Relaxed structures from a DFT study of these cases:
- (cyclopentadienyl)trimethoxohafnium adsorbed on amorphous Ta2O5 with 4.7 OH per nm²
- the reaction HfCp(OMe)3 → HfC8H14O3(H)* (in which the surface's O-H bond parts, with what it took from the surface in brackets; HfCp(OMe)3 = (cyclopentadienyl)trimethoxohafnium) on amorphous Ta2O5 with 4.7 OH per nm²
- the reaction O-H* + HfCp(OMe)3 → O-Hf(C5H5)(OMe)2* + MeOH (HfCp(OMe)3 = (cyclopentadienyl)trimethoxohafnium) on amorphous Ta2O5 with 4.7 OH per nm²
- the reaction HfCp(OMe)3 → Hf(C5H5)(OMe)2* + OMe* (HfCp(OMe)3 = (cyclopentadienyl)trimethoxohafnium) on amorphous Ta2O5 with 4.7 OH per nm²
- the reaction O-H* + HfCp(OMe)3 → O-Hf(OMe)3* + CpH (HfCp(OMe)3 = (cyclopentadienyl)trimethoxohafnium) on amorphous Ta2O5 with 4.7 OH per nm²

They can include metastable forms and reference structures, such as a clean host or a free molecule. Learned potentials proposed many of the starting structures, and made any amorphous part.

A slab (C8H26HfO69Ta24), relaxed in r2SCAN+rVV10 with the first 49 atoms held:
128
Lattice="11.1278 0 0 -0.443 11.4116 0 0 0 35" pbc="T T F"
H 3.724 9.519 6
H 2.882 7.387 6.176
O 2.842 9.295 6.318
O 2.924 6.495 6.567
H 0.595 9.244 6.573
H 1.854 0.684 7.546
O 0.745 9.534 7.479
H 6.773 5.905 7.679
O 9.882 7.999 7.74
O 7.698 6.181 7.752
O 4.599 10.292 7.785
O 2.536 0.328 8.125
O 4.84 5.154 8.054
Ta 2.679 9.712 8.248
Ta 3.183 6.081 8.387
O 7.596 0.341 8.471
O 9.711 10.951 8.577
H 5.228 4.592 8.747
O 1.61 5.16 8.701
O 10.525 2.332 8.774
O 10.202 5.142 8.752
Ta 9.133 6.652 8.841
O 3.209 7.957 8.753
Ta 5.841 0.005 9.033
O 1.934 2.64 8.963
Ta 10.502 9.309 9.037
O 4.866 1.625 9.154
Ta 9.224 1.087 9.33
Ta 0.372 3.85 9.551
O 7.918 2.576 9.663
O 1.227 9.526 9.707
Ta 3.028 1.444 9.814
O 8.508 8.423 9.819
O 3.427 10.754 9.916
O -0.254 7.551 10.128
O 3.652 5.792 10.381
O 8.093 5.994 10.474
O 5.946 4.169 10.618
O 5.814 10.594 10.649
Ta 7.89 4.029 10.814
O 9.86 3.814 10.904
O 9.649 0.663 11.041
O 5.704 8.032 10.97
O 10.435 9.963 11.014
O 1.763 1.004 11.234
O 3.557 2.826 11.165
O 1.224 3.877 11.188
Ta 7.494 7.897 11.373
O 2.809 8.551 11.393
Ta 0.819 8.461 11.525
Ta 4.338 4.61 11.55
Ta 4.378 9.52 11.626
Ta 0.238 0.008 12.213
O 1.257 6.728 12.343
O 7.733 9.416 12.456
O 3.789 11.247 12.512
O -0.056 2.03 12.564
O 7.99 3.499 12.58
Ta 1.93 2.724 12.712
O 1.011 9.997 12.703
O 10.28 8.093 12.75
O 2.919 4.617 12.93
O 5.388 5.45 12.936
Ta 10.017 3.592 12.995
O 9.929 5.442 12.951
O 7.687 6.85 13.013
O 4.763 8.997 13.355
O 1.64 0.878 13.741
O 9.731 11.11 13.702
O 3.524 2.354 13.765
O 0.773 3.949 13.783
Ta 1.714 5.865 13.925
Ta 3.499 0.406 14.086
Ta 9.641 6.997 14.075
Ta 8.214 10.165 14.153
O 6.736 11.32 14.228
Ta 6.466 5.958 14.391
O 2.933 7.215 14.365
O 9.423 3.203 14.754
O 0.153 6.536 14.914
O 8.677 8.493 14.962
O 2.895 10.125 15.02
O 8.342 5.722 15.138
Ta 3.975 8.569 15.222
H 3.167 4.155 15.277
O 5.601 7.274 15.284
O 4.851 0.828 15.451
O 6.27 4.442 15.501
O 2.587 4.854 15.617
H 10.959 1.407 15.732
Ta 8.106 3.839 15.975
Ta 6.571 0.399 16.054
O 5.464 9.72 16.092
O 7.357 2.072 16.231
O 8.035 10.784 16.163
H 6.148 9.122 16.416
C 0.154 1.699 16.733
O 0.795 2.94 16.695
H 4.54 2.996 16.881
O 3.344 8.023 16.901
H 8.425 10.347 16.924
H 0.427 8.069 17.012
H 0.833 0.925 17.117
H 2.68 7.345 17.208
H 10.4 1.739 17.386
Hf 1.767 4.388 17.508
O 8.811 4.195 17.558
O 1.417 6.368 17.612
H 10.512 6.785 17.65
C 4.032 3.339 17.771
C 0.356 7.279 17.766
O 6.358 0.158 17.949
H 4.678 5.468 17.901
H 10.161 4.207 18.245
C 4.119 4.644 18.322
H 5.484 10.803 18.332
H 2.879 1.55 18.412
C 3.163 2.577 18.582
O -0.085 4.342 18.746
H 0.397 7.747 18.757
C 3.295 4.689 19.466
C 2.691 3.414 19.62
H 9.846 5.595 19.876
C 10.77 5.024 19.971
H 3.13 5.554 20.092
H 0.465 5.705 20.189
H 1.993 3.129 20.394
H 10.667 4.301 20.782
